Relaxed structures: P21 Te2O5(001) on P42/mnm TiO2(101)

1 cell of Te2O5(001) on 1 of TiO2(101), with [010] along [010]; the film is strained by +1.6% and −2.0% in the plane and −0.4% along its normal. The learned potential PET-MAD placed the film on the substrate, for up to three pairs of terminations. DFT then relaxed up to 6 Å on each side of the interface, with the rest of the substrate held and the rest of the film rigid, and the same atoms of each slab alone.

The interface (62 O, 12 Te and 16 Ti atoms), relaxed in r2SCAN+rVV10:
90
Lattice="4.5875 0 0 0 5.4581 0 0 0 56" pbc="T T F"
O 0.961 1.795 6.649
O 1.33 4.523 6.65
Ti 0.228 0.342 7.454
Ti 2.066 3.07 7.454
O 3.197 1.435 8.094
O 3.683 4.165 8.095
O 0.923 0.213 9.127
O 1.37 2.943 9.127
Ti 2.401 1.361 9.807
Ti 4.48 4.089 9.805
O 3.674 2.569 10.596
O 3.206 5.298 10.596
O 1.404 1.347 11.564
O 0.891 4.076 11.566
Ti 0 2.554 12.332
Ti 2.294 5.283 12.332
O 3.689 0.998 13.089
O 3.192 3.727 13.089
O 0.898 2.507 14.062
O 1.396 5.237 14.062
Ti 0 0.952 14.818
Ti 2.294 3.681 14.818
O 3.192 2.125 15.574
O 3.689 4.854 15.574
O 0.898 0.905 16.547
O 1.396 3.634 16.547
Ti 2.294 2.078 17.304
Ti 0 4.807 17.304
O 3.192 0.522 18.06
O 3.689 3.251 18.06
O 1.396 2.032 19.033
O 0.898 4.761 19.033
Ti 2.294 0.476 19.789
Ti 0 3.205 19.789
O 3.207 4.388 20.542
O 3.709 1.662 20.565
O 1.409 0.432 21.512
O 0.929 3.162 21.515
Ti 0.017 1.688 22.285
Ti 2.243 4.346 22.296
O 3.703 0.052 22.988
O 3.253 2.814 23.035
O 0.992 1.528 23.985
O 1.444 4.332 24.015
Ti 4.453 5.36 24.627
Ti 2.31 2.607 24.796
O 3.44 1.28 25.428
O 3.745 3.987 25.604
O 1.446 2.892 26.452
Te 4.391 2.751 27.34
O 0.747 1.448 28.556
O 0.242 4.214 28.563
O 2.857 0.189 29.501
O 2.808 2.915 29.476
Te 1.652 1.507 30.179
Te 3.951 4.275 30.292
O 0.573 0.129 30.99
O 0.538 2.881 30.993
O 2.606 1.594 31.827
O 3.099 4.281 31.966
Te 2.22 2.901 33.189
O 3.854 2.54 33.996
O 1.569 1.101 34.133
Te 4.518 0.742 34.934
O 0.835 4.809 36.127
O 0.322 2.09 36.27
O 2.898 0.762 37.099
O 2.882 3.514 37.126
Te 1.689 4.851 37.785
Te 3.984 2.151 37.936
O 0.604 0.781 38.628
O 0.588 3.489 38.595
O 2.616 4.909 39.449
O 3.124 2.189 39.591
Te 2.22 0.798 40.783
O 3.854 0.438 41.59
O 1.569 4.457 41.728
Te 4.518 4.098 42.528
O 0.835 2.707 43.721
O 0.346 5.4 43.901
O 2.87 1.383 44.733
O 2.857 4.109 44.718
Te 1.661 2.725 45.421
Te 3.968 0.02 45.555
O 0.572 1.35 46.241
O 0.55 4.09 46.281
O 2.616 2.732 47.096
O 3.079 0.065 47.235
Te 2.443 4.117 48.466
O 3.949 3.7 49.348

The strained slab of P21 Te2O5(001) alone (30 O and 12 Te atoms), relaxed in r2SCAN+rVV10:
42
Lattice="4.5875 0 0 0 5.4581 0 0 0 36" pbc="T T F"
O 1.729 3.347 6.615
Te 0.185 2.898 7.391
O 0.738 1.501 8.648
O 0.252 4.277 8.757
O 2.794 0.174 9.637
O 2.808 2.897 9.6
Te 1.633 1.523 10.314
Te 3.908 4.276 10.432
O 0.502 0.182 11.111
O 0.531 2.905 11.13
O 2.581 1.595 11.968
O 3.075 4.283 12.115
Te 2.203 2.895 13.337
O 3.836 2.534 14.144
O 1.551 1.095 14.281
Te 4.5 0.736 15.082
O 0.817 4.803 16.275
O 0.304 2.083 16.417
O 2.881 0.756 17.247
O 2.865 3.507 17.273
Te 1.671 4.845 17.932
Te 3.966 2.145 18.084
O 0.57 3.483 18.743
O 0.586 0.775 18.775
O 2.598 4.902 19.597
O 3.107 2.183 19.738
Te 2.203 0.792 20.931
O 3.836 0.431 21.738
O 1.551 4.451 21.875
Te 4.5 4.092 22.676
O 0.817 2.701 23.869
O 0.328 5.393 24.049
O 2.852 1.376 24.88
O 2.84 4.102 24.866
Te 1.643 2.719 25.568
Te 3.95 0.014 25.702
O 0.554 1.343 26.388
O 0.532 4.084 26.428
O 2.599 2.726 27.244
O 3.062 0.059 27.383
Te 2.426 4.111 28.613
O 3.931 3.694 29.495
